Relaxed surfaces of Hf2Te (C2/m)

Miller indices refer to the conventional cell with roughly a = 15.2 Å, b = 3.7 Å, c = 10.1 Å, beta = 90.3°. A slab's termination, or an adsorbate's site, needn't be the most stable one. Unless it was free, the lattice is the bulk crystal's, which may come from another functional.

A (100) slab (16 Hf and 8 Te atoms), relaxed in r2SCAN:
24
Lattice="3.751 0 0 0 10.094 0 0 0 27.7115" pbc="T T F"
Te 0 7.947 7.427
Hf 1.875 5.714 7.743
Hf 0 3.374 7.869
Te 1.875 1.178 8.092
Hf 1.875 8.79 9.525
Hf 0 6.185 10.024
Hf 1.875 3.852 10.091
Hf 0 1.24 10.383
Te 0 8.757 11.743
Hf 1.875 6.622 12.496
Te 1.875 1.981 12.559
Hf 0 4.255 12.551
Hf 1.875 3.472 15.216
Hf 0 5.839 15.161
Te 1.875 8.113 15.152
Te 0 1.337 15.968
Hf 0 8.854 17.328
Hf 1.875 6.242 17.62
Hf 0 3.909 17.688
Hf 1.875 1.304 18.186
Te 1.875 8.916 19.619
Hf 0 6.72 19.842
Hf 1.875 4.38 19.968
Te 0 2.147 20.285

A (11-2) slab (48 Hf and 24 Te atoms), relaxed in r2SCAN:
72
Lattice="7.8501 0 0 -1.8779 12.4355 0 0 0 32.112" pbc="T T F"
Te 3.515 5.161 7.127
Te 5.072 1.33 7.913
Hf 4.02 7.95 8.148
Hf 3.749 10.9 8.106
Te -0.989 7.338 8.713
Hf 1.397 9.222 8.774
Hf 1.548 6.082 8.9
Hf 0.819 12.193 8.909
Hf 2.852 2.967 8.953
Hf -1.517 10.142 9.39
Hf 7.685 0.698 9.541
Te 0.146 3.576 9.666
Te 3.386 7.155 10.751
Hf 4.861 0.63 10.906
Hf 3.403 10.07 10.934
Te 4.505 3.534 11.111
Hf 0.597 7.884 11.406
Hf 2.01 1.636 11.556
Hf 0.524 11.068 11.628
Hf 1.954 4.821 11.684
Te 5.974 9.253 12.164
Hf 7.044 2.709 12.406
Hf 5.54 12.158 12.358
Te -0.655 5.609 12.744
Te 2.239 9.264 13.462
Hf 2.481 12.18 13.772
Hf 3.925 2.727 13.857
Te 3.507 5.617 14.073
Hf 1.515 0.804 14.507
Hf -0.321 10.035 14.509
Hf 1.071 3.777 14.627
Hf 1.011 6.978 14.693
Te 5.025 11.372 15.129
Hf 6.526 1.855 15.258
Hf 6.093 4.837 15.38
Te 6.256 7.729 15.728
Te 1.378 11.419 16.384
Hf 3.42 1.875 16.732
Hf 2.986 4.858 16.854
Te 2.609 7.776 16.983
Hf -1.226 12.17 17.419
Hf 0.591 2.935 17.485
Hf 0.147 5.908 17.605
Hf 0.106 9.113 17.603
Te 6.006 1.096 18.039
Hf 5.587 3.985 18.255
Hf 5.154 6.967 18.34
Te 5.396 9.884 18.65
Te 2.317 1.104 19.368
Hf 2.469 4.004 19.706
Hf 2.095 6.99 19.754
Te 1.661 9.895 19.948
Hf 7.559 1.892 20.429
Hf -0.739 8.08 20.484
Hf -0.348 5.077 20.556
Hf -0.812 11.264 20.706
Te 5.007 3.178 21.001
Hf 4.652 6.083 21.206
Hf 4.232 9.078 21.178
Te 4.248 11.993 21.361
Te 1.516 3.136 22.446
Hf 1.827 6.014 22.571
Hf 1.302 9.006 22.722
Hf 0.114 0.63 23.212
Hf 6.66 3.746 23.159
Hf -1.035 6.955 23.203
Hf 6.238 9.926 23.338
Te 0.773 11.81 23.399
Hf 3.885 8.248 24.006
Hf 3.614 11.198 23.964
Te 4.441 5.383 24.199
Te 5.998 1.552 24.985

A (310) slab (32 Hf and 16 Te atoms), relaxed in r2SCAN:
48
Lattice="9.4744 0 0 -0.0709 10.0937 0 0 0 25.6728" pbc="T T F"
Te 2.149 7.169 7.001
Hf 2.74 4.332 7.672
Hf 5.727 4.378 7.7
Te 0.379 1.243 7.897
Hf 8.597 3.93 7.894
Te 6.313 8.72 7.909
Hf 9.164 8.509 7.961
Hf 7.137 1.364 8.85
Te 4.336 2.058 8.896
Hf 4.315 6.56 9.109
Hf 0.975 5.809 9.311
Hf 7.398 6.267 9.293
Hf 9.419 3.37 10.614
Hf 6.344 3.848 10.641
Hf 3.272 4.253 10.646
Te 0.061 8.241 10.682
Hf 6.654 8.841 10.879
Te 3.788 8.791 10.97
Te 7.785 1.279 11.635
Hf 4.886 1.284 11.821
Te 2.087 1.943 12.032
Hf 8.368 5.831 12.11
Hf 5.281 6.241 12.097
Hf 2.199 6.66 12.163
Hf 7.204 3.433 13.509
Hf 4.123 3.853 13.576
Hf 1.035 4.263 13.563
Te 7.317 8.151 13.641
Hf 4.518 8.81 13.852
Te 1.618 8.815 14.038
Te 5.615 1.302 14.703
Hf 2.75 1.253 14.794
Te 9.342 1.853 14.99
Hf 6.131 5.84 15.026
Hf 3.059 6.246 15.032
Hf -0.015 6.724 15.059
Hf 2.006 3.826 16.38
Hf 8.429 4.284 16.361
Hf 5.089 3.534 16.564
Te 5.067 8.036 16.777
Hf 2.266 8.73 16.823
Hf 0.24 1.585 17.711
Te 3.091 1.374 17.764
Hf 0.806 6.164 17.779
Te 9.025 8.85 17.776
Hf 3.676 5.715 17.972
Hf 6.663 5.762 18.001
Te 7.254 2.924 18.672

A (511) slab (40 Hf and 20 Te atoms), relaxed in r2SCAN:
60
Lattice="10.7684 0 0 -3.2041 11.6523 0 0 0 26.3202" pbc="T T F"
Te -1.163 7.794 7.362
Te 9.959 2.423 7.771
Hf 6.923 9.07 8.026
Hf -0.606 5.175 8.362
Hf 4.123 10.167 8.454
Hf 7.159 6.172 8.553
Te 1.343 11.017 8.658
Hf 4.489 7.326 8.787
Hf 1.312 8.192 8.99
Te 2.164 5.453 9.064
Hf 7.623 3.339 9.16
Hf 4.848 4.32 9.708
Te -2.431 10.91 9.764
Hf 8.898 0.495 10.016
Hf -1.795 8.097 10.291
Hf 6.013 1.224 10.457
Hf 5.941 9.123 10.715
Te 9.083 5.218 10.881
Te 3.206 2.091 10.97
Hf 3.073 9.931 11.128
Hf -0.019 10.859 11.302
Hf 6.299 6.086 11.433
Hf 3.371 6.824 11.645
Te 0.705 8.087 11.76
Te 10.152 1.938 12.17
Hf 7.465 3.123 12.344
Hf 7.715 10.866 12.676
Hf 4.649 3.978 12.795
Hf 7.809 0.067 12.987
Te 7.771 7.982 13.052
Hf 4.981 0.947 13.333
Te 1.815 4.685 13.268
Hf 4.938 8.689 13.525
Hf 1.871 1.801 13.644
Hf 2.121 9.544 13.976
Te -0.566 10.729 14.15
Te 8.881 4.58 14.56
Hf 6.216 5.843 14.675
Hf 3.288 6.581 14.887
Hf 9.606 1.808 15.018
Hf 6.513 2.736 15.192
Te 0.503 7.449 15.439
Te 6.38 10.576 15.35
Hf 3.645 3.544 15.606
Hf 3.573 11.443 15.863
Hf 0.613 4.57 16.03
Hf 3.893 0.519 16.305
Te 1.25 1.757 16.557
Hf 4.738 8.347 16.612
Hf 1.963 9.328 17.161
Hf 8.275 4.475 17.33
Te 7.423 7.214 17.256
Hf 5.097 5.341 17.534
Te 8.244 1.65 17.663
Hf 2.428 6.495 17.767
Hf 5.464 2.5 17.866
Hf -0.576 7.492 17.958
Hf 2.663 3.597 18.294
Te -0.373 10.244 18.549
Te -0.019 4.873 18.958

A (112) slab (32 Hf and 16 Te atoms), relaxed in r2SCAN:
48
Lattice="7.8501 0 0 1.7068 12.4602 0 0 0 26.9537" pbc="T T F"
Hf 6.725 10.55 7.814
Hf 5.89 7.732 7.892
Te 4.162 2.816 8.385
Te 0.275 1.631 8.664
Te 3.211 6.974 8.747
Hf 3.984 9.819 8.927
Hf 2.846 0.216 9.001
Te 7.401 5.82 9.35
Hf 8.464 8.615 9.453
Hf 9.337 11.445 9.497
Hf 5.707 1.493 10.342
Hf 4.79 4.912 10.291
Hf 5.589 7.996 10.727
Hf 6.565 10.837 10.663
Te 3.216 0.686 11.74
Te 2.321 4.663 11.684
Hf 2.844 7.545 11.697
Hf 3.622 10.46 11.864
Te 6.607 3.575 12.153
Hf 7.706 6.331 12.315
Te 8.934 12.191 12.256
Hf 8.424 9.272 12.414
Hf 4.015 2.936 13.216
Hf 4.801 5.861 13.343
Hf 5.652 8.735 13.611
Hf 6.438 11.66 13.738
Hf 2.028 5.324 14.539
Hf 2.747 8.265 14.638
Te 1.519 2.405 14.698
Te 3.846 11.021 14.801
Hf 6.831 4.136 15.09
Te 5.531 1.449 15.213
Hf 7.609 7.051 15.257
Te 8.132 9.933 15.27
Hf 4.864 6.6 16.227
Hf 3.888 3.758 16.291
Hf 3.04 0.643 16.612
Hf 5.663 9.684 16.663
Hf 1.116 3.151 17.456
Hf 1.989 5.981 17.501
Te 3.052 8.776 17.603
Hf 5.9 1.919 17.952
Hf 6.469 4.776 18.027
Te 7.242 7.622 18.207
Te 0.621 0.505 18.29
Te 6.291 11.78 18.569
Hf 3.728 4.046 19.14
Hf 4.563 6.864 19.061

A (112) slab (48 Hf and 24 Te atoms), relaxed in r2SCAN:
72
Lattice="7.8501 0 0 1.7068 12.4602 0 0 0 32.8548" pbc="T T F"
Hf 5.914 7.797 7.801
Hf 6.729 10.613 7.757
Te 4.138 2.913 8.392
Te 0.282 1.746 8.674
Te 3.23 7.016 8.681
Hf 3.969 9.884 8.789
Hf 2.861 0.29 8.932
Te 7.375 5.899 9.358
Hf 8.479 8.704 9.394
Hf 9.337 11.535 9.426
Hf 5.705 1.606 10.337
Hf 4.775 4.982 10.29
Hf 5.552 8.107 10.641
Hf 6.575 10.922 10.612
Hf 2.83 7.545 11.631
Te 3.18 0.765 11.677
Hf 3.635 10.471 11.695
Te 2.35 4.657 11.776
Te 6.503 3.675 12.25
Te 8.943 12.284 12.19
Hf 7.664 6.431 12.323
Hf 8.454 9.353 12.341
Hf 3.987 2.834 13.424
Hf 4.739 5.928 13.416
Hf 5.708 8.775 13.466
Hf 6.446 11.897 13.705
Hf 2.018 5.35 14.639
Hf 2.773 8.233 14.562
Te 3.851 10.986 14.559
Te 1.451 2.484 14.786
Hf 7.554 7.154 15.236
Te 8.109 10.034 15.161
Hf 6.78 4.273 15.263
Te 5.678 1.55 15.383
Hf 3.108 0.597 16.306
Hf 4.814 6.572 16.379
Hf 3.847 3.753 16.476
Hf 5.552 9.727 16.548
Te 2.983 8.775 17.471
Hf 1.106 3.17 17.619
Hf 1.881 6.051 17.592
Te 0.552 0.291 17.694
Te 7.21 7.841 18.068
Hf 6.643 4.974 18.216
Hf 5.887 2.091 18.293
Te 6.516 11.799 18.296
Hf 3.922 10.887 19.15
Hf 2.953 1.549 19.389
Hf 3.921 4.397 19.439
Hf 4.673 7.49 19.431
Hf 0.206 0.971 20.513
Hf 0.997 3.894 20.532
Te 2.157 6.649 20.605
Te 9.274 10.5 20.665
Te 6.31 5.667 21.079
Hf 5.831 2.78 21.224
Te 5.481 9.559 21.178
Hf 6.732 12.314 21.16
Hf 3.109 2.217 22.214
Hf 3.792 11.863 22.243
Hf 2.955 8.719 22.518
Hf 3.886 5.343 22.565
Hf 8.88 11.25 23.429
Hf 8.032 1.62 23.461
Te 1.286 4.426 23.497
Hf 5.8 10.035 23.922
Hf 4.692 0.441 24.066
Te 5.431 3.309 24.174
Te 8.379 8.579 24.181
Te 4.522 7.412 24.462
Hf 2.747 2.528 25.054
Hf 3.638 12.171 25.098

A (51-2) slab (40 Hf and 20 Te atoms), relaxed in r2SCAN:
60
Lattice="12.0848 0 0 -5.8769 11.1189 0 0 0 25.8117" pbc="T T F"
Te 1.803 4.051 7.83
Hf 6.797 2.446 7.92
Hf 5.439 5.08 8.137
Te -4.724 10.547 8.133
Te 4.002 7.669 8.317
Hf 4.551 10.532 8.634
Hf 8.248 4.845 8.672
Hf 9.592 2.295 8.77
Hf 6.838 7.807 8.988
Te -2.296 7.281 9.357
Hf 0.503 2.016 9.465
Hf -0.739 4.726 9.542
Te 5.231 0.73 9.626
Hf 3.828 3.286 9.861
Hf 2.217 5.927 10.091
Hf 7.964 0.305 10.452
Te 1.209 8.592 10.609
Hf 6.755 3.29 10.783
Hf 5.196 5.909 10.867
Hf 4.047 8.905 11.103
Te 10.78 0.574 11.165
Hf 9.738 3.254 11.65
Hf 8.294 5.891 11.625
Te 6.878 8.458 11.723
Te 2.247 1.68 11.756
Hf -0.652 6.869 12.04
Hf 0.813 4.245 12.085
Hf 4.993 1.245 12.546
Te -1.62 9.561 12.712
Hf 3.813 4.19 12.803
Hf 2.394 6.929 13.008
Te 7.828 1.558 13.1
Hf 1.215 9.874 13.265
Hf 5.395 6.874 13.726
Hf 6.86 4.25 13.771
Te -0.67 2.661 14.089
Te 3.96 9.439 14.056
Hf -2.086 5.228 14.187
Hf -3.53 7.864 14.162
Te -4.572 10.545 14.646
Hf 2.161 2.214 14.708
Hf 1.012 5.21 14.945
Hf -0.547 7.829 15.029
Te 4.999 2.527 15.203
Hf -1.756 10.814 15.359
Hf 3.991 5.192 15.721
Hf 2.38 7.833 15.95
Te 0.977 10.389 16.185
Hf 6.947 6.393 16.27
Hf 5.705 9.102 16.347
Te 8.504 3.838 16.454
Hf -0.63 3.311 16.824
Hf -3.384 8.824 17.041
Hf -2.04 6.274 17.14
Hf 1.657 0.587 17.177
Te 2.206 3.45 17.494
Te 10.932 0.572 17.678
Hf 0.769 6.038 17.674
Hf -0.589 8.673 17.892
Te 4.405 7.068 17.982

A (110) slab (24 Hf and 12 Te atoms), relaxed in r2SCAN:
36
Lattice="7.8501 0 0 -0.0856 10.0936 0 0 0 26.5324" pbc="T T F"
Te 7.058 7.54 7.174
Hf 1.729 6.471 8.388
Te 5.13 1.274 8.491
Hf 4.795 8.416 8.835
Hf 3.896 3.895 8.937
Hf 6.591 5.892 9.475
Hf 1.167 4.171 9.955
Te 2.157 8.697 10.101
Hf 3.125 1.334 10.5
Hf 3.863 6.194 10.725
Hf 5.845 3.605 11.181
Te 6.311 8.241 11.203
Te 0.51 1.835 11.558
Hf 0.93 6.542 11.8
Hf 3.007 3.854 12.277
Hf 3.767 8.776 12.568
Te 4.836 1.369 12.77
Hf 5.758 5.958 13.044
Hf 0.215 4.12 13.488
Te 1.136 8.709 13.762
Hf 2.205 1.303 13.964
Hf 2.965 6.224 14.256
Hf 5.042 3.537 14.733
Te 5.462 8.243 14.974
Te 7.512 1.837 15.33
Hf 0.127 6.474 15.352
Hf 2.109 3.885 15.807
Hf 2.847 8.744 16.032
Te 3.815 1.381 16.431
Hf 4.805 5.907 16.577
Hf 7.231 4.187 17.057
Hf 2.077 6.184 17.595
Hf 1.178 1.662 17.698
Te 0.842 8.805 18.041
Hf 4.243 3.607 18.145
Te 6.764 2.539 19.358

A (110) slab (40 Hf and 20 Te atoms), relaxed in r2SCAN:
60
Lattice="7.8501 0 0 -0.0856 10.0936 0 0 0 33.8171" pbc="T T F"
Te 7.094 7.542 7.15
Hf 1.745 6.42 8.351
Te 5.196 1.281 8.478
Hf 4.835 8.437 8.824
Hf 3.908 3.875 8.878
Hf 6.63 5.867 9.431
Hf 1.173 4.107 9.902
Te 2.175 8.66 10.037
Hf 3.145 1.296 10.443
Hf 3.914 6.173 10.687
Hf 5.868 3.601 11.13
Te 6.369 8.235 11.155
Te 0.557 1.819 11.586
Hf 0.998 6.466 11.777
Hf 2.993 3.85 12.257
Hf 3.793 8.795 12.471
Te 4.817 1.409 12.752
Hf 5.813 5.962 12.992
Hf 0.25 4.109 13.511
Te 1.215 8.606 13.777
Hf 2.202 1.236 14.001
Hf 3.044 6.158 14.219
Hf 5.01 3.649 14.716
Te 5.408 8.206 14.835
Te 7.549 1.87 15.326
Hf 0.108 6.408 15.436
Hf 2.056 3.901 15.929
Hf 2.876 8.831 16.135
Te 3.869 1.467 16.365
Hf 4.869 5.95 16.63
Hf 7.161 4.113 17.187
Te 0.311 8.596 17.452
Hf 1.304 1.232 17.682
Hf 2.124 6.162 17.888
Hf 4.072 3.655 18.381
Te 4.481 8.193 18.492
Te 6.622 1.857 18.982
Hf 7.02 6.414 19.101
Hf 1.136 3.906 19.598
Hf 1.977 8.827 19.817
Te 2.965 1.457 20.04
Hf 3.93 5.954 20.306
Hf 6.217 4.102 20.825
Te 7.213 8.654 21.065
Hf 0.387 1.268 21.346
Hf 1.186 6.213 21.56
Hf 3.182 3.598 22.04
Te 3.623 8.245 22.231
Te 5.66 1.828 22.662
Hf 6.162 6.463 22.687
Hf 0.266 3.89 23.13
Hf 1.035 8.768 23.374
Te 2.005 1.404 23.78
Hf 3.007 5.956 23.915
Hf 5.399 4.196 24.387
Hf 0.272 6.188 24.939
Hf 7.195 1.626 24.993
Te 6.834 8.782 25.339
Hf 2.435 3.644 25.467
Te 4.936 2.521 26.667

A (113) slab (40 Hf and 20 Te atoms), relaxed in r2SCAN:
60
Lattice="7.8501 0 0 2.6029 14.891 0 0 0 29.3142" pbc="T T F"
Hf 6.801 11.659 8.065
Hf 7.629 14.444 8.536
Te 4.126 10.76 8.766
Te 8.347 9.496 9.071
Hf 4.893 13.516 9.468
Hf 9.374 12.208 9.759
Te 8.102 2.849 10.041
Te 4.165 4.038 9.982
Hf 2.83 1.407 10.085
Hf 5.779 8.728 10.114
Hf 7.623 0.093 10.337
Hf 6.537 11.389 10.89
Te 3.264 7.882 11.241
Hf 7.451 14.171 11.383
Te 7.37 6.736 11.48
Hf 5.683 2.363 11.682
Hf 3.768 10.719 11.805
Hf 8.573 9.377 12.11
Hf 4.824 5.639 12.29
Hf 4.491 13.57 12.469
Hf 9.303 12.261 12.782
Te 3.169 1.323 12.86
Te 7.217 0.273 13.186
Hf 5.662 8.747 13.156
Te 2.343 5.172 13.624
Te 6.634 4.013 13.878
Hf 6.515 11.557 13.856
Hf 2.924 7.993 14.186
Hf 7.682 6.743 14.476
Hf 7.309 14.406 14.536
Hf 4.04 3.163 14.778
Hf 3.667 10.826 14.838
Hf 8.425 9.576 15.128
Te 4.715 13.556 15.436
Hf 4.834 6.012 15.458
Te 9.006 12.397 15.691
Te 1.529 2.405 16.128
Hf 5.687 8.822 16.159
Te 5.577 1.355 16.454
Hf 2.046 5.308 16.532
Hf 6.858 3.999 16.845
Hf 6.525 11.93 17.025
Hf 2.776 8.192 17.205
Hf 7.582 6.85 17.51
Hf 3.063 0.314 17.632
Te 3.979 10.833 17.834
Hf 3.898 3.398 17.931
Te 8.085 9.687 18.073
Hf 4.812 6.18 18.424
Hf 1.123 2.585 18.977
Hf 5.916 1.271 19.229
Hf 5.57 8.841 19.201
Te 7.184 13.531 19.332
Te 3.247 14.72 19.273
Hf 1.975 5.361 19.555
Hf 6.456 4.053 19.846
Te 3.002 8.073 20.243
Te 7.223 6.809 20.548
Hf 3.72 3.125 20.778
Hf 4.548 5.91 21.25

A (113) slab (64 Hf and 32 Te atoms), relaxed in r2SCAN:
96
Lattice="7.8501 0 0 2.6029 14.891 0 0 0 36.721" pbc="T T F"
Hf 6.793 11.816 7.981
Hf 7.598 14.593 8.503
Te 4.117 10.878 8.668
Te 8.295 9.626 9.03
Hf 4.849 13.658 9.368
Hf 9.349 12.353 9.694
Te 4.12 4.149 10.022
Hf 2.804 1.528 10.082
Te 8.078 2.994 10.105
Hf 5.737 8.837 10.083
Hf 7.587 0.229 10.313
Hf 6.477 11.537 10.796
Te 3.21 7.941 11.176
Hf 7.426 14.289 11.354
Te 7.311 6.833 11.506
Hf 5.652 2.487 11.72
Hf 3.725 10.795 11.685
Hf 8.523 9.508 12.069
Hf 4.771 5.732 12.315
Hf 4.472 13.651 12.339
Hf 9.294 12.385 12.713
Te 3.124 1.421 12.863
Hf 5.579 8.842 13.121
Te 7.2 0.391 13.172
Te 2.326 5.159 13.707
Hf 6.539 11.629 13.723
Te 6.5 4.11 14.005
Hf 2.856 8.016 14.108
Hf 7.629 6.834 14.518
Hf 7.304 14.61 14.582
Hf 3.638 10.86 14.674
Hf 3.978 3.069 14.98
Hf 8.407 9.666 15.076
Te 4.703 13.567 15.239
Hf 4.724 6.095 15.567
Te 8.971 12.491 15.611
Hf 5.69 8.869 16.098
Te 1.442 2.454 16.26
Hf 2.007 5.295 16.634
Te 5.672 1.426 16.66
Hf 6.431 11.955 16.927
Hf 6.784 4.116 17.059
Hf 2.767 8.135 17.106
Hf 3.095 0.31 17.38
Hf 7.55 6.956 17.546
Te 3.866 10.822 17.628
Te 8.081 9.79 17.985
Hf 3.84 3.377 18.148
Hf 4.821 6.158 18.573
Te 3.183 14.636 18.736
Te 7.398 13.604 19.093
Hf 1.111 2.579 19.175
Hf 5.566 9.225 19.341
Hf 5.894 1.4 19.615
Hf 1.876 5.419 19.662
Hf 4.832 12.471 19.794
Hf 6.653 4.24 20.087
Te 2.989 8.109 20.061
Te 7.218 7.081 20.461
Hf 2.971 0.667 20.623
Te 2.292 11.935 21.11
Hf 3.937 3.44 21.154
Te 6.561 10.859 21.482
Hf 2.856 14.76 21.645
Hf 4.683 6.466 21.741
Hf 7.625 13.567 22.047
Hf 3.959 9.816 22.139
Hf 1.031 2.701 22.203
Hf 5.805 1.519 22.613
Te 2.161 5.426 22.716
Te 6.335 4.376 23.014
Hf 4.724 12.798 22.998
Te 9.311 9.144 23.549
Hf 3.082 0.693 23.6
Te 5.537 8.115 23.858
Hf 9.82 12.041 24.008
Hf 3.889 3.803 24.406
Hf 6.792 10.775 24.382
Hf 0.138 0.027 24.652
Hf 3.008 7.048 25.001
Hf 7.539 13.631 25.036
Te 1.349 2.702 25.215
Hf 3.838 10.137 25.367
Te 5.451 1.595 25.545
Hf 4.786 12.889 25.925
Hf 8.924 9.306 26.408
Hf 2.924 0.698 26.638
Te 8.433 6.541 26.616
Hf 5.856 8.007 26.639
Te 4.54 5.386 26.699
Hf 9.764 12.073 27.027
Hf 6.414 10.768 27.353
Te 2.969 14.801 27.691
Te 7.147 13.549 28.053
Hf 3.666 9.833 28.218
Hf 4.471 12.61 28.74

A (512) slab (40 Hf and 20 Te atoms), relaxed in r2SCAN:
60
Lattice="12.0848 0 0 5.7658 11.177 0 0 0 24.5636" pbc="T T F"
Te 10.847 5.041 7.298
Te 10.32 0.874 7.481
Te 4.273 4.293 7.673
Hf 12.334 7.468 7.842
Hf 13.505 4.211 7.93
Hf 14.167 9.829 7.852
Te 9.31 11.098 7.863
Hf 15.207 6.938 8.128
Hf 4.975 9.204 8.144
Hf 0.893 0.893 8.51
Hf 7.872 8.777 8.645
Hf 6.157 6.281 8.72
Hf 10.938 3.099 9.53
Te 8.026 3.943 9.535
Hf 9.526 6.505 9.564
Hf 10.881 9.206 9.746
Te 7.106 0.151 9.968
Hf 12.457 5.743 10.214
Hf 13.886 8.411 10.347
Hf 15.767 11.085 10.336
Te 1.674 2.863 10.421
Hf 3.489 5.15 10.605
Te 6.471 10.295 10.657
Hf 4.901 7.816 10.797
Te 5.181 2.845 11.748
Hf 6.59 5.439 11.679
Hf 8.123 8.039 11.749
Hf 7.97 2.067 11.889
Hf 9.632 4.801 12.123
Te 10.789 1.927 12.276
Te 9.972 10.266 12.288
Hf 11.129 7.392 12.44
Hf 12.791 10.126 12.674
Hf 12.638 4.154 12.815
Te 15.58 9.348 12.816
Hf 14.171 6.754 12.885
Hf 3.775 4.377 13.766
Te 2.206 1.898 13.906
Hf 5.187 7.044 13.958
Te 7.003 9.33 14.142
Hf 4.994 1.108 14.227
Hf 6.875 3.782 14.216
Hf 8.304 6.45 14.349
Te 7.89 0.865 14.596
Hf 9.88 2.987 14.818
Hf 11.235 5.688 14.999
Te 12.735 8.251 15.029
Hf 9.823 9.094 15.033
Hf 14.604 5.912 15.843
Hf 12.89 3.416 15.918
Hf 2.017 0.123 16.053
Hf 3.701 2.989 16.42
Hf 5.554 5.255 16.435
Hf 7.256 7.982 16.633
Te 11.451 1.095 16.7
Hf 6.594 2.364 16.712
Hf 8.427 4.726 16.722
Te 4.403 7.9 16.891
Te 4.675 0.142 17.083
Te 9.915 7.152 17.265
